Relaxed structures from a DFT study of a Si vacancy near the interface of pseudomorphic Si0.75Ge0.25 on Si(001)

They can include metastable forms and reference structures, such as a clean host or a free molecule. Learned potentials proposed many of the starting structures, and made any amorphous part.

A periodic cell (Ge30Si209, charge +1, net moment 1 μB), relaxed in r2SCAN:
239
Lattice="12.174 0 0 0 12.174 0 0 0 32.9198" pbc="T T T"
Si 7.915 0.598 0.69
Si 11.564 1.852 0.694
Si 3.039 3.031 0.712
Si 6.681 4.286 0.692
Ge 10.343 5.473 0.715
Si 1.829 6.683 0.71
Si 5.47 7.925 0.708
Ge 9.12 9.132 0.714
Ge 0.628 10.308 0.693
Si 4.27 11.564 0.717
Ge 0.013 0.026 2.091
Si 3.66 1.216 2.084
Ge 7.311 2.444 2.087
Si 10.969 3.633 2.108
Si 2.408 4.851 2.064
Si 6.108 6.11 2.059
Si 9.752 7.31 2.122
Si 1.231 8.481 2.111
Si 4.859 9.739 2.091
Si 8.474 10.978 2.091
Ge 4.25 5.501 3.443
Si 7.913 6.716 3.445
Si 1.863 0.614 3.473
Si 5.47 1.802 3.467
Si 9.163 3.034 3.482
Si 0.603 4.279 3.464
Si 11.581 7.9 3.481
Si 3.041 9.14 3.471
Si 6.672 10.358 3.468
Ge 10.306 11.572 3.502
Si 6.09 0.01 4.848
Si 3.615 7.325 4.847
Si 7.299 8.525 4.801
Si 10.975 9.717 4.837
Si 2.468 10.98 4.832
Si 9.721 1.25 4.9
Ge 1.21 2.441 4.874
Ge 4.871 3.632 4.882
Ge 8.534 4.884 4.86
Si 0.006 6.084 4.862
Si 7.888 0.651 6.234
Si 1.824 6.693 6.231
Ge 5.482 7.892 6.213
Ge 9.138 9.095 6.216
Ge 0.621 10.379 6.232
Si 4.262 11.624 6.211
Si 11.534 1.837 6.278
Si 3.031 3.059 6.288
Si 6.708 4.262 6.271
Si 10.383 5.476 6.259
Si 3.656 1.238 7.629
Si 7.303 2.452 7.633
Si 10.957 3.664 7.649
Si 2.43 4.888 7.629
Si 6.083 6.063 7.636
Si 9.725 7.261 7.629
Si 1.212 8.511 7.591
Ge 4.887 9.795 7.608
Ge 8.545 10.993 7.631
Si 0.002 0.042 7.653
Si 1.834 0.647 9.003
Si 5.473 1.871 8.992
Si 9.124 3.049 9.012
Si 0.615 4.282 9.009
Si 4.261 5.458 8.997
Si 7.907 6.662 8.988
Ge 11.558 7.931 9.011
Ge 3.009 9.158 9.007
Si 6.714 10.367 9.014
Si 10.383 11.601 9.044
Ge 6.117 0.042 10.384
Si 9.741 1.245 10.395
Si 1.255 2.475 10.375
Si 4.862 3.663 10.398
Si 8.484 4.861 10.375
Si 0.031 6.093 10.393
Ge 3.66 7.283 10.415
Ge 7.32 8.516 10.391
Si 10.958 9.779 10.42
Si 2.38 11.001 10.382
Ge 10.329 5.526 11.746
Si 7.949 0.649 11.793
Ge 11.602 1.844 11.782
Si 3.041 3.077 11.781
Si 6.677 4.279 11.772
Si 1.812 6.695 11.803
Si 5.497 7.889 11.803
Si 9.145 9.174 11.791
Si 0.61 10.363 11.779
Ge 4.22 11.596 11.772
Si 7.322 2.473 13.134
Si 1.241 8.545 13.137
Si 3.609 1.256 13.161
Ge 10.98 3.72 13.232
Si 2.448 4.897 13.176
Si 6.083 6.089 13.184
Si 9.713 7.349 13.153
Ge 4.875 9.727 13.189
Si 8.525 10.989 13.152
Si 0.01 12.158 13.172
Si 1.819 0.594 14.533
Ge 5.476 1.845 14.531
Si 9.097 3.092 14.542
Si 7.916 6.713 14.526
Ge 11.568 7.962 14.534
Si 6.728 10.373 14.548
Si 10.347 11.581 14.514
Si 0.678 4.343 14.605
Si 4.246 5.507 14.568
Si 3.017 9.122 14.569
Ge 9.711 1.234 15.909
Ge 1.23 2.446 15.932
Si 4.877 3.698 15.929
Si 8.526 4.905 15.909
Si 7.326 8.536 15.886
Si 10.941 9.792 15.919
Si 2.414 10.947 15.922
Si 6.075 12.161 15.922
Si 3.637 7.337 15.969
Ge 0.096 6.201 16.069
Si 7.872 0.601 17.297
Si 11.548 1.84 17.304
Si 3.078 3.079 17.302
Si 6.712 4.281 17.279
Si 10.348 5.475 17.295
Si 5.513 7.925 17.251
Si 9.126 9.15 17.266
Si 0.57 10.384 17.27
Si 4.24 11.56 17.27
Si 1.922 6.92 17.569
Si 12.149 0 18.643
Si 3.649 1.22 18.64
Si 7.294 2.44 18.641
Si 6.102 6.1 18.633
Si 9.753 7.319 18.61
Si 4.814 9.705 18.61
Si 8.478 10.943 18.641
Si 10.951 3.658 18.662
Si 2.462 4.909 18.678
Si 2.91 8.923 19.797
Si 1.819 0.575 19.985
Si 5.479 1.805 20.002
Si 9.124 3.03 20.005
Si 0.629 4.234 20.002
Si 4.307 5.442 20.03
Si 7.926 6.696 20.013
Si 6.646 10.318 19.997
Si 10.315 11.56 19.992
Si 11.507 7.874 20.05
Si 2.385 10.822 21.226
Si 3.64 7.278 21.325
Si 10.967 9.745 21.344
Si 9.723 1.203 21.366
Si 1.221 2.399 21.361
Si 4.888 3.615 21.377
Si 8.527 4.86 21.358
Si 0.04 6.064 21.355
Si 7.294 8.512 21.356
Si 6.069 12.145 21.354
Si 4.216 11.487 22.646
Si 7.899 0.585 22.719
Si 11.562 1.805 22.717
Si 3.044 3.017 22.719
Si 6.705 4.241 22.732
Si 10.345 5.472 22.717
Si 1.845 6.676 22.73
Si 5.463 7.9 22.708
Si 9.122 9.105 22.715
Si 0.617 10.324 22.706
Si 3.632 1.158 24.039
Si 7.306 2.41 24.084
Si 10.965 3.636 24.076
Si 2.438 4.842 24.084
Si 6.079 6.072 24.071
Si 9.744 7.293 24.08
Si 1.217 8.503 24.078
Si 4.858 9.721 24.065
Si 8.526 10.943 24.078
Si 0.004 12.153 24.072
Si 1.825 0.589 25.436
Si 5.463 1.785 25.413
Si 9.132 3.027 25.439
Si 0.61 4.246 25.445
Si 4.26 5.459 25.441
Si 7.907 6.682 25.436
Si 11.567 7.9 25.445
Si 3.041 9.116 25.44
Si 6.69 10.328 25.429
Si 10.354 11.548 25.439
Si 9.746 1.203 26.802
Si 1.219 2.418 26.801
Si 4.864 3.619 26.784
Si 8.517 4.852 26.797
Si 12.172 6.072 26.806
Si 3.65 7.289 26.799
Si 7.302 8.508 26.797
Si 10.957 9.726 26.806
Si 2.435 10.942 26.802
Si 6.085 12.155 26.795
Si 7.911 0.597 28.156
Si 11.57 1.816 28.168
Si 3.044 3.031 28.162
Si 6.686 4.237 28.153
Si 10.341 5.464 28.163
Si 1.826 6.686 28.164
Si 5.476 7.898 28.157
Si 9.127 9.121 28.163
Si 0.611 10.338 28.166
Si 4.26 11.553 28.164
Si 3.654 1.21 29.529
Si 7.3 2.419 29.525
Si 10.956 3.643 29.532
Si 2.437 4.861 29.523
Si 6.077 6.067 29.516
Si 9.731 7.291 29.521
Si 1.221 8.514 29.527
Si 4.873 9.724 29.519
Si 8.521 10.95 29.526
Si 0.006 12.165 29.527
Si 1.83 0.603 30.893
Si 5.475 1.82 30.898
Si 9.124 3.032 30.889
Si 0.615 4.258 30.888
Si 4.256 5.472 30.895
Si 7.899 6.686 30.878
Si 11.561 7.901 30.876
Si 3.053 9.119 30.888
Si 6.691 10.343 30.885
Si 10.351 11.566 30.884
Si 8.495 4.861 32.237
Si 0.019 6.092 32.245
Si 7.275 8.508 32.239
Si 10.953 9.73 32.221
Si 2.474 10.955 32.242
Si 9.743 1.213 32.259
Si 1.221 2.433 32.255
Si 4.859 3.648 32.263
Si 3.651 7.299 32.266
Si 6.087 12.166 32.258

A periodic cell (Ge30Si209, charge +2), relaxed in r2SCAN:
239
Lattice="12.174 0 0 0 12.174 0 0 0 32.9198" pbc="T T T"
Si 7.912 0.605 0.685
Si 11.561 1.861 0.691
Si 3.035 3.04 0.709
Si 6.678 4.294 0.687
Ge 10.341 5.482 0.712
Si 1.827 6.692 0.707
Si 5.467 7.934 0.703
Ge 9.119 9.142 0.71
Ge 0.626 10.317 0.689
Si 4.267 11.573 0.712
Ge 0.01 0.033 2.086
Si 3.657 1.224 2.079
Ge 7.307 2.451 2.08
Si 10.965 3.641 2.103
Si 2.403 4.859 2.06
Si 6.102 6.116 2.053
Si 9.747 7.316 2.116
Si 1.227 8.488 2.106
Si 4.855 9.747 2.086
Si 8.47 10.985 2.086
Ge 4.247 5.505 3.436
Si 7.908 6.717 3.435
Si 1.861 0.618 3.466
Si 5.468 1.806 3.459
Si 9.159 3.037 3.474
Si 0.6 4.283 3.459
Si 11.577 7.902 3.474
Si 3.038 9.143 3.464
Si 6.669 10.361 3.46
Ge 10.304 11.576 3.494
Si 6.088 0.013 4.839
Si 3.608 7.326 4.84
Si 7.291 8.523 4.79
Si 10.97 9.718 4.827
Si 2.464 10.981 4.824
Si 9.719 1.252 4.891
Ge 1.209 2.443 4.867
Ge 4.867 3.636 4.875
Ge 8.528 4.885 4.851
Si 12.172 6.085 4.856
Si 7.887 0.651 6.224
Si 1.819 6.689 6.223
Ge 5.477 7.889 6.204
Ge 9.131 9.088 6.199
Ge 0.617 10.375 6.22
Si 4.261 11.623 6.199
Si 11.533 1.835 6.267
Si 3.031 3.057 6.283
Si 6.705 4.261 6.263
Si 10.376 5.473 6.252
Si 12.171 0.036 7.638
Si 3.657 1.232 7.619
Si 7.303 2.451 7.625
Si 10.955 3.659 7.638
Si 2.425 4.885 7.623
Si 6.075 6.059 7.629
Si 9.715 7.259 7.618
Si 1.204 8.506 7.579
Ge 4.88 9.792 7.596
Ge 8.537 10.983 7.61
Si 1.831 0.637 8.985
Si 5.475 1.862 8.985
Si 9.125 3.045 9.002
Si 0.61 4.274 9
Si 4.257 5.448 8.992
Si 7.9 6.659 8.981
Ge 11.551 7.923 8.997
Ge 3.005 9.15 8.993
Si 6.709 10.362 9.001
Si 10.371 11.584 9.018
Ge 6.123 0.03 10.38
Si 9.727 1.22 10.365
Si 1.25 2.459 10.355
Si 4.861 3.647 10.39
Si 8.486 4.861 10.364
Si 0.023 6.086 10.379
Ge 3.655 7.278 10.402
Ge 7.303 8.516 10.384
Si 10.95 9.77 10.402
Si 2.374 10.992 10.364
Ge 11.584 1.811 11.736
Ge 10.329 5.528 11.745
Si 7.956 0.634 11.799
Si 3.033 3.054 11.766
Si 6.684 4.266 11.754
Si 1.81 6.675 11.784
Si 5.484 7.881 11.804
Si 9.14 9.173 11.782
Si 0.604 10.351 11.761
Ge 4.213 11.586 11.758
Si 7.314 2.461 13.125
Si 2.447 4.872 13.146
Si 1.238 8.53 13.108
Si -0.001 12.145 13.147
Si 3.608 1.232 13.156
Ge 10.949 3.666 13.171
Si 6.097 6.073 13.158
Si 9.698 7.363 13.153
Ge 4.87 9.738 13.188
Si 8.531 10.968 13.166
Si 1.791 0.565 14.536
Ge 5.464 1.837 14.526
Si 9.084 3.083 14.53
Si 0.643 4.265 14.509
Si 4.266 5.483 14.521
Si 7.914 6.714 14.531
Ge 11.584 7.977 14.537
Si 10.379 11.562 14.543
Si 2.985 9.108 14.572
Si 6.726 10.366 14.56
Ge 9.691 1.226 15.899
Ge 1.221 2.43 15.909
Si 4.869 3.691 15.916
Si 8.511 4.893 15.904
Ge 0.018 6.074 15.919
Si 3.682 7.305 15.899
Si 7.345 8.54 15.897
Si 2.392 10.938 15.911
Si 6.052 12.157 15.912
Si 11.024 9.807 15.963
Si 7.855 0.593 17.302
Si 11.556 1.786 17.285
Si 3.064 3.076 17.285
Si 6.695 4.281 17.273
Si 10.333 5.451 17.282
Si 1.86 6.745 17.276
Si 5.507 7.935 17.264
Si 9.185 9.147 17.287
Si 4.202 11.558 17.286
Si 3.655 1.238 18.638
Si 7.29 2.446 18.635
Si 6.089 6.105 18.632
Si 9.737 7.293 18.634
Si 1.222 8.538 18.65
Si 4.874 9.746 18.631
Si 8.507 10.95 18.644
Si 0.007 12.126 18.614
Si 10.949 3.63 18.654
Si 2.438 4.895 18.657
Si 1.829 0.585 19.966
Si 5.477 1.836 20.005
Si 9.12 3.035 19.999
Si 0.605 4.267 19.988
Si 4.267 5.498 20
Si 7.909 6.704 20
Si 11.552 7.942 19.977
Si 3.039 9.175 19.986
Si 6.689 10.35 20.009
Si 10.355 11.536 19.977
Si 9.749 1.217 21.349
Si 1.202 2.43 21.342
Si 6.086 0.007 21.361
Si 4.867 3.662 21.36
Si 8.517 4.874 21.356
Si 0.01 6.097 21.35
Si 3.637 7.313 21.354
Si 7.3 8.526 21.364
Si 10.95 9.741 21.373
Si 2.437 10.972 21.375
Si 7.919 0.603 22.713
Si 11.564 1.826 22.715
Si 3.038 3.041 22.705
Si 6.694 4.267 22.719
Si 10.343 5.493 22.707
Si 1.821 6.71 22.719
Si 5.468 7.929 22.717
Si 9.121 9.134 22.73
Si 0.606 10.355 22.724
Si 4.266 11.578 22.729
Si 12.172 0.007 24.087
Si 3.649 1.228 24.083
Si 7.309 2.439 24.074
Si 10.959 3.664 24.071
Si 2.425 4.87 24.071
Si 6.077 6.093 24.076
Si 9.735 7.309 24.084
Si 1.212 8.531 24.087
Si 4.867 9.748 24.086
Si 8.519 10.963 24.089
Si 1.824 0.619 25.444
Si 5.481 1.832 25.437
Si 9.13 3.052 25.435
Si 0.605 4.269 25.439
Si 4.255 5.479 25.433
Si 7.905 6.702 25.439
Si 11.559 7.92 25.445
Si 3.04 9.139 25.444
Si 6.692 10.354 25.447
Si 10.346 11.574 25.447
Si 6.081 0.008 26.804
Si 9.739 1.23 26.806
Si 1.215 2.445 26.805
Si 4.868 3.657 26.799
Si 8.514 4.873 26.801
Si 12.169 6.094 26.806
Si 3.646 7.308 26.797
Si 7.303 8.527 26.804
Si 10.953 9.747 26.807
Si 2.433 10.966 26.805
Si 7.907 0.619 28.163
Si 11.565 1.839 28.168
Si 3.044 3.053 28.163
Si 6.69 4.265 28.165
Si 10.34 5.482 28.163
Si 1.824 6.703 28.163
Si 5.474 7.914 28.157
Si 9.127 9.139 28.167
Si 0.608 10.357 28.164
Si 4.256 11.575 28.167
Si 0.002 0.009 29.525
Si 3.649 1.228 29.53
Si 7.295 2.439 29.529
Si 10.952 3.662 29.534
Si 2.435 4.88 29.524
Si 6.076 6.091 29.524
Si 9.731 7.308 29.522
Si 1.218 8.531 29.525
Si 4.868 9.741 29.517
Si 8.518 10.968 29.526
Si 1.825 0.617 30.891
Si 5.471 1.835 30.898
Si 9.121 3.047 30.889
Si 0.613 4.272 30.888
Si 4.254 5.487 30.895
Si 7.9 6.704 30.88
Si 11.561 7.915 30.875
Si 3.051 9.133 30.885
Si 6.688 10.356 30.882
Si 10.349 11.581 30.882
Si 8.492 4.874 32.236
Si 0.016 6.104 32.243
Si 7.273 8.524 32.239
Si 10.95 9.743 32.218
Si 2.469 10.968 32.238
Si 6.082 0.004 32.255
Si 9.739 1.225 32.257
Si 1.216 2.445 32.252
Si 4.854 3.661 32.261
Si 3.647 7.312 32.264

A periodic cell (Ge30Si209, charge +2), relaxed in r2SCAN:
239
Lattice="12.174 0 0 0 12.174 0 0 0 32.9198" pbc="T T T"
Si 7.916 0.599 0.691
Si 11.565 1.853 0.695
Si 3.039 3.032 0.713
Si 6.681 4.286 0.694
Ge 10.344 5.475 0.717
Si 1.83 6.684 0.711
Si 5.471 7.926 0.709
Ge 9.122 9.134 0.716
Ge 0.629 10.309 0.693
Si 4.27 11.565 0.718
Ge 0.013 0.026 2.09
Si 3.659 1.216 2.084
Ge 7.311 2.443 2.087
Si 10.969 3.633 2.108
Si 2.408 4.851 2.064
Si 6.107 6.109 2.06
Si 9.751 7.31 2.122
Si 1.231 8.481 2.111
Si 4.858 9.739 2.091
Si 8.473 10.977 2.091
Ge 4.25 5.497 3.442
Si 7.913 6.711 3.443
Si 1.863 0.61 3.47
Si 5.471 1.798 3.465
Si 9.163 3.03 3.479
Si 0.605 4.275 3.463
Si 11.582 7.895 3.479
Si 3.041 9.136 3.47
Si 6.671 10.353 3.466
Ge 10.308 11.568 3.499
Si 6.089 0.004 4.844
Si 3.612 7.319 4.845
Si 7.296 8.518 4.798
Si 10.974 9.711 4.833
Si 2.466 10.975 4.829
Si 9.721 1.244 4.896
Ge 1.211 2.435 4.872
Ge 4.87 3.627 4.879
Ge 8.533 4.878 4.857
Si 0.005 6.077 4.86
Si 7.889 0.642 6.227
Si 1.823 6.683 6.229
Ge 5.48 7.882 6.21
Ge 9.137 9.084 6.209
Ge 0.62 10.369 6.227
Si 4.262 11.616 6.205
Si 11.535 1.827 6.273
Si 3.033 3.049 6.286
Si 6.708 4.253 6.265
Si 10.383 5.465 6.255
Si 0 0.031 7.646
Si 3.658 1.226 7.626
Si 7.304 2.441 7.626
Si 10.957 3.651 7.644
Si 2.429 4.876 7.627
Si 6.08 6.051 7.631
Si 9.722 7.25 7.621
Si 1.21 8.5 7.586
Ge 4.884 9.786 7.601
Ge 8.541 10.981 7.62
Si 1.835 0.631 8.994
Si 5.479 1.855 8.988
Si 9.124 3.033 9.004
Si 0.613 4.267 9.004
Si 4.26 5.442 8.994
Si 7.905 6.65 8.979
Ge 11.555 7.917 9.003
Ge 3.009 9.145 9
Si 6.712 10.356 9.003
Si 10.379 11.582 9.031
Ge 6.124 0.026 10.383
Si 9.733 1.22 10.382
Si 1.254 2.456 10.368
Si 4.864 3.643 10.395
Si 8.479 4.845 10.363
Si 0.025 6.077 10.385
Ge 3.659 7.27 10.407
Ge 7.314 8.504 10.377
Si 10.953 9.763 10.411
Si 2.381 10.988 10.375
Ge 10.32 5.509 11.733
Si 7.957 0.628 11.799
Ge 11.596 1.81 11.759
Si 3.04 3.052 11.773
Si 6.68 4.26 11.765
Si 1.809 6.677 11.789
Si 5.498 7.874 11.792
Si 9.137 9.161 11.777
Si 0.609 10.344 11.766
Ge 4.224 11.582 11.762
Si 7.321 2.455 13.132
Si 9.69 7.333 13.135
Si 1.239 8.527 13.123
Si 3.613 1.234 13.163
Ge 10.957 3.677 13.197
Si 2.446 4.876 13.158
Si 6.084 6.073 13.172
Ge 4.885 9.716 13.175
Si 8.535 10.961 13.164
Si 0.012 12.132 13.168
Si 1.815 0.575 14.531
Ge 5.476 1.836 14.529
Si 9.094 3.071 14.541
Si 0.661 4.274 14.542
Si 4.246 5.487 14.546
Si 7.905 6.701 14.528
Ge 11.551 7.942 14.496
Si 3.023 9.11 14.541
Si 10.367 11.556 14.528
Si 6.728 10.36 14.551
Ge 9.717 1.212 15.914
Ge 1.229 2.424 15.931
Si 4.871 3.692 15.925
Si 8.509 4.886 15.906
Si 3.634 7.328 15.94
Si 7.31 8.523 15.896
Si 10.954 9.737 15.942
Si 2.44 10.921 15.922
Si 6.084 12.158 15.919
Ge 0.017 6.112 15.965
Si 7.875 0.595 17.303
Si 11.559 1.807 17.302
Si 3.07 3.083 17.294
Si 6.699 4.277 17.28
Si 10.327 5.444 17.29
Si 5.487 7.924 17.264
Si 9.12 9.127 17.277
Si 0.607 10.355 17.271
Si 4.25 11.577 17.271
Si 1.838 6.773 17.362
Si 3.652 1.235 18.645
Si 7.296 2.441 18.642
Si 6.105 6.107 18.635
Si 9.779 7.306 18.619
Si 4.819 9.73 18.618
Si 8.49 10.938 18.645
Si 10.954 3.633 18.665
Si 2.439 4.916 18.676
Si 0 12.135 18.672
Si 1.827 0.615 20.004
Si 5.477 1.828 20.008
Si 9.122 3.034 20.01
Si 0.615 4.252 20.008
Si 4.29 5.482 20.015
Si 7.936 6.703 20.01
Si 11.584 7.904 20.002
Si 2.992 9.106 19.969
Si 6.658 10.336 20.01
Si 10.319 11.557 20.006
Si 3.626 7.303 21.343
Si 10.986 9.742 21.342
Si 2.403 10.934 21.333
Si 9.73 1.212 21.37
Si 1.219 2.431 21.374
Si 4.877 3.649 21.372
Si 8.529 4.87 21.361
Si 0.037 6.091 21.352
Si 7.3 8.521 21.358
Si 6.076 12.169 21.361
Si 7.907 0.601 22.727
Si 11.562 1.823 22.725
Si 3.046 3.044 22.727
Si 6.701 4.261 22.728
Si 10.347 5.491 22.716
Si 1.834 6.695 22.741
Si 5.47 7.922 22.717
Si 9.135 9.116 22.714
Si 0.608 10.349 22.736
Si 4.255 11.545 22.709
Si 12.171 0.004 24.092
Si 3.641 1.206 24.074
Si 7.306 2.43 24.085
Si 10.966 3.657 24.079
Si 2.438 4.863 24.095
Si 6.079 6.086 24.078
Si 9.745 7.305 24.085
Si 1.217 8.522 24.093
Si 4.863 9.736 24.084
Si 8.531 10.953 24.079
Si 1.825 0.609 25.45
Si 5.475 1.814 25.436
Si 9.133 3.047 25.439
Si 4.262 5.477 25.45
Si 7.908 6.698 25.441
Si 6.701 10.34 25.44
Si 0.609 4.263 25.451
Si 11.566 7.914 25.455
Si 3.042 9.13 25.452
Si 10.348 11.564 25.451
Si 9.742 1.222 26.808
Si 1.218 2.436 26.81
Si 4.868 3.643 26.801
Si 8.518 4.867 26.803
Si 12.172 6.087 26.814
Si 3.652 7.303 26.809
Si 7.305 8.52 26.806
Si 10.956 9.74 26.814
Si 2.436 10.958 26.811
Si 6.087 12.17 26.802
Si 7.912 0.61 28.165
Si 11.568 1.829 28.173
Si 3.046 3.044 28.169
Si 6.691 4.253 28.165
Si 10.342 5.475 28.169
Si 1.827 6.697 28.171
Si 5.479 7.909 28.166
Si 9.13 9.132 28.172
Si 0.612 10.349 28.171
Si 4.263 11.564 28.17
Si 0.005 0.002 29.531
Si 3.655 1.22 29.533
Si 7.299 2.431 29.532
Si 10.954 3.653 29.537
Si 2.437 4.872 29.53
Si 6.078 6.08 29.526
Si 9.732 7.3 29.528
Si 1.221 8.524 29.532
Si 4.874 9.735 29.525
Si 8.521 10.961 29.531
Si 1.831 0.609 30.895
Si 5.476 1.827 30.903
Si 9.124 3.039 30.894
Si 0.615 4.264 30.892
Si 4.257 5.479 30.899
Si 7.901 6.694 30.884
Si 11.563 7.907 30.88
Si 3.055 9.125 30.891
Si 6.693 10.351 30.89
Si 10.352 11.573 30.887
Si 8.495 4.866 32.241
Si 0.018 6.096 32.248
Si 7.276 8.515 32.244
Si 10.953 9.735 32.224
Si 2.473 10.96 32.244
Si 9.742 1.218 32.262
Si 1.22 2.437 32.256
Si 4.858 3.653 32.266
Si 3.651 7.304 32.269
Si 6.087 12.171 32.262

A periodic cell (Ge30Si209, charge +2), relaxed in r2SCAN:
239
Lattice="12.174 0 0 0 12.174 0 0 0 32.9198" pbc="T T T"
Si 7.921 0.602 0.695
Si 11.569 1.856 0.7
Si 3.044 3.035 0.717
Si 6.687 4.289 0.698
Ge 10.35 5.478 0.721
Si 1.836 6.687 0.715
Si 5.476 7.928 0.713
Ge 9.128 9.137 0.718
Ge 0.635 10.313 0.698
Si 4.275 11.568 0.722
Ge 0.018 0.028 2.095
Si 3.664 1.219 2.088
Ge 7.315 2.446 2.091
Si 10.974 3.636 2.113
Si 2.413 4.853 2.069
Si 6.112 6.112 2.064
Si 9.757 7.313 2.125
Si 1.236 8.483 2.114
Si 4.863 9.741 2.094
Si 8.478 10.98 2.094
Ge 4.255 5.499 3.446
Si 7.918 6.713 3.445
Si 1.869 0.612 3.475
Si 5.475 1.8 3.469
Si 9.168 3.032 3.484
Si 0.61 4.277 3.468
Si 11.587 7.897 3.482
Si 3.046 9.138 3.473
Si 6.677 10.355 3.468
Ge 10.313 11.569 3.503
Si 6.094 0.006 4.847
Si 3.617 7.321 4.849
Si 7.301 8.52 4.8
Si 10.979 9.712 4.837
Si 2.471 10.976 4.833
Si 9.727 1.246 4.899
Ge 1.215 2.437 4.876
Ge 4.874 3.629 4.884
Ge 8.537 4.881 4.86
Si 0.009 6.08 4.864
Si 7.894 0.643 6.23
Si 1.828 6.684 6.233
Ge 5.486 7.886 6.212
Ge 9.141 9.083 6.212
Ge 0.625 10.369 6.231
Si 4.267 11.617 6.209
Si 11.541 1.827 6.277
Si 3.036 3.051 6.291
Si 6.713 4.255 6.269
Si 10.386 5.466 6.258
Si 0.005 0.03 7.649
Si 3.663 1.227 7.628
Si 7.309 2.442 7.628
Si 10.962 3.652 7.646
Si 2.431 4.879 7.632
Si 6.084 6.055 7.633
Si 9.726 7.249 7.627
Si 1.213 8.501 7.59
Ge 4.888 9.787 7.606
Ge 8.546 10.98 7.622
Si 1.839 0.632 8.996
Si 5.484 1.856 8.989
Si 9.132 3.032 9.006
Si 0.616 4.268 9.01
Si 4.266 5.445 8.995
Si 7.909 6.648 8.985
Ge 11.559 7.917 9.008
Ge 3.012 9.146 9.005
Si 6.718 10.356 9.006
Si 10.382 11.579 9.033
Ge 6.126 0.026 10.383
Si 9.737 1.217 10.381
Si 1.258 2.455 10.367
Si 4.87 3.646 10.39
Si 8.488 4.842 10.367
Si 0.027 6.079 10.392
Ge 3.663 7.27 10.411
Ge 7.318 8.504 10.382
Si 10.957 9.762 10.416
Si 2.383 10.987 10.378
Ge 10.322 5.512 11.747
Si 7.957 0.626 11.8
Ge 11.597 1.804 11.757
Si 3.05 3.055 11.766
Si 6.69 4.252 11.766
Si 1.813 6.675 11.795
Si 5.504 7.873 11.796
Si 9.141 9.161 11.786
Si 0.61 10.345 11.772
Ge 4.228 11.58 11.764
Si 7.324 2.446 13.143
Si 1.244 8.527 13.124
Si 3.616 1.239 13.151
Ge 10.961 3.67 13.191
Si 2.452 4.867 13.152
Si 6.1 6.063 13.162
Si 9.694 7.342 13.153
Ge 4.882 9.712 13.179
Si 8.537 10.966 13.166
Si 0.012 12.137 13.167
Si 1.828 0.58 14.517
Ge 5.47 1.82 14.541
Si 9.097 3.074 14.546
Si 0.662 4.265 14.537
Si 4.272 5.471 14.526
Si 7.901 6.704 14.545
Ge 11.563 7.951 14.515
Si 10.363 11.556 14.534
Si 3.025 9.106 14.55
Si 6.727 10.354 14.558
Ge 9.719 1.22 15.915
Ge 1.23 2.417 15.922
Si 4.879 3.68 15.926
Si 8.521 4.892 15.915
Ge 0.02 6.091 15.941
Si 3.666 7.292 15.896
Si 7.31 8.536 15.921
Si 10.954 9.76 15.937
Si 2.43 10.943 15.893
Si 6.087 12.135 15.941
Si 7.874 0.596 17.313
Si 11.556 1.829 17.315
Si 3.079 3.053 17.295
Si 6.706 4.274 17.28
Si 10.34 5.468 17.305
Si 1.9 6.712 17.329
Si 5.458 7.913 17.293
Si 9.133 9.13 17.293
Si 0.637 10.357 17.301
Si 4.219 11.545 17.297
Si 3.661 1.22 18.646
Si 7.301 2.447 18.648
Si 6.114 6.1 18.643
Si 9.77 7.313 18.643
Si 8.492 10.944 18.648
Si 10.954 3.65 18.665
Si 2.451 4.862 18.661
Si 1.263 8.534 18.655
Si 4.84 9.732 18.657
Si 12.157 12.167 18.653
Si 1.839 0.566 19.989
Si 5.477 1.847 20.008
Si 9.128 3.041 20.017
Si 0.621 4.243 20.009
Si 4.27 5.526 19.995
Si 7.938 6.711 20.014
Si 11.619 7.917 20.02
Si 6.649 10.341 20.034
Si 10.329 11.552 20.016
Si 6.095 0.023 21.375
Si 9.739 1.213 21.37
Si 1.228 2.409 21.373
Si 4.872 3.68 21.378
Si 8.527 4.875 21.369
Si 0.007 6.071 21.371
Si 3.654 7.335 21.369
Si 7.316 8.527 21.376
Si 10.959 9.733 21.369
Si 2.463 10.924 21.355
Si 7.922 0.611 22.737
Si 11.571 1.817 22.724
Si 3.048 3.048 22.718
Si 6.702 4.273 22.729
Si 10.351 5.477 22.731
Si 1.821 6.73 22.709
Si 5.475 7.952 22.718
Si 9.139 9.132 22.74
Si 0.631 10.319 22.704
Si 4.278 11.545 22.711
Si 0.023 0 24.078
Si 3.646 1.217 24.079
Si 7.31 2.439 24.09
Si 10.963 3.651 24.087
Si 2.452 4.881 24.078
Si 6.077 6.09 24.083
Si 9.745 7.304 24.092
Si 1.22 8.525 24.106
Si 4.88 9.75 24.109
Si 8.53 10.959 24.096
Si 1.834 0.608 25.448
Si 5.485 1.819 25.439
Si 9.137 3.044 25.449
Si 0.613 4.276 25.438
Si 4.263 5.488 25.448
Si 7.912 6.706 25.444
Si 10.365 11.56 25.444
Si 11.564 7.915 25.46
Si 3.05 9.137 25.457
Si 6.71 10.353 25.463
Si 6.093 0.004 26.816
Si 9.753 1.221 26.808
Si 1.229 2.447 26.803
Si 4.87 3.648 26.801
Si 8.519 4.869 26.805
Si 0.003 6.09 26.816
Si 3.656 7.31 26.815
Si 7.313 8.523 26.817
Si 10.963 9.743 26.819
Si 2.443 10.963 26.818
Si 7.923 0.611 28.17
Si 11.576 1.837 28.169
Si 3.051 3.048 28.17
Si 6.697 4.256 28.167
Si 10.345 5.479 28.169
Si 1.831 6.701 28.175
Si 5.485 7.912 28.171
Si 9.137 9.135 28.178
Si 0.618 10.354 28.175
Si 4.268 11.571 28.178
Si 0.013 0.01 29.532
Si 3.659 1.225 29.539
Si 7.308 2.434 29.535
Si 10.959 3.658 29.539
Si 2.442 4.876 29.533
Si 6.083 6.082 29.53
Si 9.74 7.304 29.532
Si 1.226 8.529 29.537
Si 4.879 9.738 29.53
Si 8.527 10.963 29.538
Si 1.835 0.615 30.9
Si 5.482 1.83 30.906
Si 9.131 3.043 30.898
Si 0.62 4.268 30.895
Si 4.262 5.481 30.904
Si 7.908 6.696 30.887
Si 11.57 7.911 30.885
Si 3.06 9.129 30.896
Si 6.698 10.353 30.895
Si 10.359 11.579 30.89
Si 8.502 4.869 32.246
Si 7.281 8.517 32.247
Si 10.96 9.74 32.227
Si 2.478 10.964 32.247
Si 6.092 0 32.265
Si 9.747 1.222 32.266
Si 1.224 2.442 32.261
Si 4.864 3.656 32.27
Si 0.024 6.1 32.253
Si 3.656 7.307 32.272
